Relaxed structures: P-3m1 Ta2C(0001) on P42/nmc HfO2(101)

8 cells of Ta2C(0001) on 3 of HfO2(101), with [11-20] along [10-1]; the film is strained by +1.0% and −0.5% in the plane and +0.0% along its normal. The learned potential PET-MAD placed the film on the substrate, for up to three pairs of terminations. DFT then relaxed up to 6 Å on each side of the interface, with the rest of the substrate held and the rest of the film rigid, and the same atoms of each slab alone.

The interface (24 C, 42 Hf, 84 O and 48 Ta atoms), relaxed in r2SCAN+rVV10:
198
Lattice="0 6.265 0 -10.6927 0 0 0 0 48" pbc="T T F"
O -8.926 5.683 7.188
O -5.362 5.683 7.188
O -1.798 5.683 7.188
O -7.128 2.238 7.391
O -3.564 2.238 7.391
O 0 2.238 7.391
Hf -8.917 1.302 8.023
Hf -5.352 1.302 8.023
Hf -1.788 1.302 8.023
Hf -10.681 4.524 8.119
Hf -7.116 4.524 8.119
Hf -3.552 4.524 8.119
O -8.907 3.644 8.704
O -5.343 3.644 8.704
O -1.778 3.644 8.704
O -7.134 0.114 8.948
O -3.57 0.114 8.948
O -0.006 0.114 8.948
O -8.915 1.509 10.09
O -5.35 1.509 10.09
O -1.786 1.509 10.09
O -10.691 4.261 10.353
O -7.126 4.261 10.353
O -3.562 4.261 10.353
Hf -8.911 3.38 10.948
Hf -5.347 3.38 10.948
Hf -1.783 3.38 10.948
Hf -10.692 0.277 10.992
Hf -7.127 0.277 10.992
Hf -3.563 0.277 10.992
O -8.91 5.679 11.576
O -5.346 5.679 11.576
O -1.782 5.679 11.576
O -7.128 2.149 11.843
O -3.564 2.149 11.843
O 0 2.149 11.843
O -8.911 3.565 13.033
O -5.346 3.565 13.033
O -1.782 3.565 13.033
O -7.128 0.022 13.317
O -3.564 0.022 13.317
O 0 0.022 13.317
Hf -7.128 2.3 13.908
Hf -3.564 2.3 13.908
Hf 0 2.3 13.908
Hf -8.911 5.433 13.908
Hf -5.346 5.433 13.908
Hf -1.782 5.433 13.908
O -8.911 1.446 14.498
O -5.346 1.446 14.498
O -1.782 1.446 14.498
O -7.128 4.168 14.783
O -3.564 4.168 14.783
O 0 4.168 14.783
O -8.911 5.593 15.964
O -5.346 5.593 15.964
O -1.782 5.593 15.964
O -7.128 2.05 16.248
O -3.564 2.05 16.248
O 0 2.05 16.248
Hf -8.911 1.196 16.839
Hf -5.346 1.196 16.839
Hf -1.782 1.196 16.839
Hf -7.128 4.328 16.839
Hf -3.564 4.328 16.839
Hf 0 4.328 16.839
O -8.911 3.474 17.43
O -5.346 3.474 17.43
O -1.782 3.474 17.43
O -7.128 6.196 17.714
O -3.564 6.196 17.714
O 0 6.196 17.714
O -8.911 1.356 18.895
O -5.346 1.356 18.895
O -1.782 1.356 18.895
O -7.128 4.077 19.179
O -3.564 4.077 19.179
O 0 4.077 19.179
Hf -7.128 0.091 19.77
Hf -3.564 0.091 19.77
Hf 0 0.091 19.77
Hf -8.911 3.223 19.77
Hf -5.346 3.223 19.77
Hf -1.782 3.223 19.77
O -8.911 5.502 20.361
O -5.346 5.502 20.361
O -1.782 5.502 20.361
O -7.128 1.959 20.645
O -3.564 1.959 20.645
O 0 1.959 20.645
O -8.872 3.415 21.841
O -1.788 3.363 21.795
O -5.395 3.427 21.857
O -10.68 6.082 22.106
O -7.143 6.089 22.096
O -3.566 6.056 22.136
Hf -10.673 2.044 22.681
Hf -3.544 2.027 22.697
Hf -7.112 2.2 22.675
Hf -1.767 5.216 22.712
Hf -5.381 5.303 22.742
Hf -8.914 5.287 22.776
O -5.378 1.241 23.222
O -1.759 1.187 23.233
O -8.842 1.279 23.278
O -0.074 3.911 23.515
O -3.457 3.886 23.576
O -7.184 4.092 23.683
O -5.136 5.397 24.839
O -9.398 5.57 24.802
O -1.755 5.37 24.888
O -3.536 1.631 25.024
O -10.688 1.796 25.018
O -7.043 1.932 25.128
Hf -10.675 4.013 25.533
Hf -3.433 4.031 25.574
Hf -1.745 1.014 25.725
Hf -8.823 1.078 25.725
Hf -6.927 4.055 25.741
Hf -5.387 0.968 25.802
O -5.154 3.219 26.218
O -8.875 3.332 26.165
O -1.75 3.101 26.302
O -7.26 5.96 26.278
O -3.549 5.501 27.06
O -0.135 5.339 27.2
Ta -4.61 3.9 28.448
Ta -1.911 2.381 28.455
Ta -9.796 3.913 28.524
Ta -7.167 5.58 28.459
Ta -1.903 5.566 28.544
Ta -9.933 0.759 28.552
Ta -4.484 0.75 28.585
Ta -7.206 2.37 28.628
C -0.953 3.949 29.692
C -8.988 5.488 29.745
C -6.307 0.8 29.8
C -1.017 0.811 29.771
C -8.988 2.341 29.778
C -3.655 2.382 29.764
C -6.332 3.95 29.785
C -3.671 5.445 29.796
Ta -8.117 0.792 31.004
Ta -2.764 0.804 31.022
Ta -5.425 2.37 31.024
Ta -0.101 2.367 30.967
Ta -8.115 3.942 31.006
Ta -2.754 3.911 30.986
Ta -5.443 5.489 31.017
Ta -0.09 5.489 31.007
Ta -9.911 0.797 33.445
Ta -4.565 0.797 33.445
Ta -7.238 2.363 33.445
Ta -1.892 2.363 33.445
Ta -9.911 3.929 33.445
Ta -4.565 3.929 33.445
Ta -7.238 5.495 33.445
Ta -1.892 5.495 33.445
C -6.347 0.797 34.696
C -1 0.797 34.696
C -9.02 2.364 34.696
C -3.674 2.364 34.696
C -6.347 3.93 34.696
C -1 3.93 34.696
C -9.02 5.496 34.696
C -3.674 5.496 34.696
Ta -8.128 0.797 35.947
Ta -2.782 0.797 35.947
Ta -5.455 2.363 35.947
Ta -0.109 2.363 35.947
Ta -8.128 3.929 35.947
Ta -2.782 3.929 35.947
Ta -5.455 5.496 35.947
Ta -0.109 5.496 35.947
Ta -9.919 0.798 38.361
Ta -4.572 0.798 38.361
Ta -7.245 2.364 38.361
Ta -1.899 2.364 38.361
Ta -9.919 3.931 38.361
Ta -4.572 3.931 38.361
Ta -7.245 5.497 38.361
Ta -1.899 5.497 38.361
C -6.355 0.799 39.6
C -1.008 0.799 39.6
C -9.028 2.366 39.6
C -3.681 2.366 39.6
C -6.355 3.932 39.6
C -1.008 3.932 39.6
C -9.028 5.498 39.6
C -3.681 5.498 39.6
Ta -8.137 0.799 40.863
Ta -2.791 0.799 40.863
Ta -5.464 2.365 40.863
Ta -0.117 2.365 40.863
Ta -8.137 3.931 40.863
Ta -2.791 3.931 40.863
Ta -5.464 5.497 40.863
Ta -0.117 5.497 40.863

The strained slab of P-3m1 Ta2C(0001) alone (24 C and 48 Ta atoms), relaxed in r2SCAN+rVV10:
72
Lattice="0 6.265 0 -10.6927 0 0 0 0 25.6" pbc="T T F"
Ta -9.865 0.851 6.637
Ta -4.519 0.851 6.637
Ta -7.192 2.417 6.637
Ta -1.846 2.417 6.637
Ta -9.865 3.983 6.637
Ta -4.519 3.983 6.637
Ta -7.192 5.549 6.637
Ta -1.846 5.549 6.637
C -6.303 0.851 7.854
C -0.956 0.851 7.854
C -8.976 2.417 7.854
C -3.63 2.417 7.854
C -6.303 3.983 7.854
C -0.956 3.983 7.854
C -8.976 5.549 7.854
C -3.63 5.549 7.854
Ta -8.085 0.851 9.097
Ta -2.739 0.851 9.097
Ta -5.412 2.417 9.097
Ta -0.066 2.417 9.097
Ta -8.085 3.983 9.097
Ta -2.739 3.983 9.097
Ta -5.412 5.549 9.097
Ta -0.066 5.549 9.097
Ta -9.891 0.851 11.55
Ta -4.545 0.851 11.55
Ta -7.218 2.417 11.55
Ta -1.872 2.417 11.55
Ta -9.891 3.983 11.55
Ta -4.545 3.983 11.55
Ta -7.218 5.55 11.55
Ta -1.872 5.55 11.55
C -6.327 0.852 12.801
C -0.98 0.852 12.801
C -9 2.418 12.801
C -3.654 2.418 12.801
C -6.327 3.984 12.801
C -0.98 3.984 12.801
C -9 5.55 12.801
C -3.654 5.55 12.801
Ta -8.108 0.851 14.052
Ta -2.762 0.851 14.052
Ta -5.435 2.417 14.052
Ta -0.089 2.417 14.052
Ta -8.108 3.984 14.052
Ta -2.762 3.984 14.052
Ta -5.435 5.55 14.052
Ta -0.089 5.55 14.052
Ta -9.899 0.852 16.466
Ta -4.552 0.852 16.466
Ta -7.225 2.418 16.466
Ta -1.879 2.418 16.466
Ta -9.899 3.985 16.466
Ta -4.552 3.985 16.466
Ta -7.225 5.551 16.466
Ta -1.879 5.551 16.466
C -6.335 0.853 17.706
C -0.988 0.853 17.706
C -9.008 2.42 17.706
C -3.661 2.42 17.706
C -6.335 3.986 17.706
C -0.988 3.986 17.706
C -9.008 5.552 17.706
C -3.661 5.552 17.706
Ta -8.117 0.853 18.969
Ta -2.771 0.853 18.969
Ta -5.444 2.419 18.969
Ta -0.097 2.419 18.969
Ta -8.117 3.985 18.969
Ta -2.771 3.985 18.969
Ta -5.444 5.552 18.969
Ta -0.097 5.552 18.969
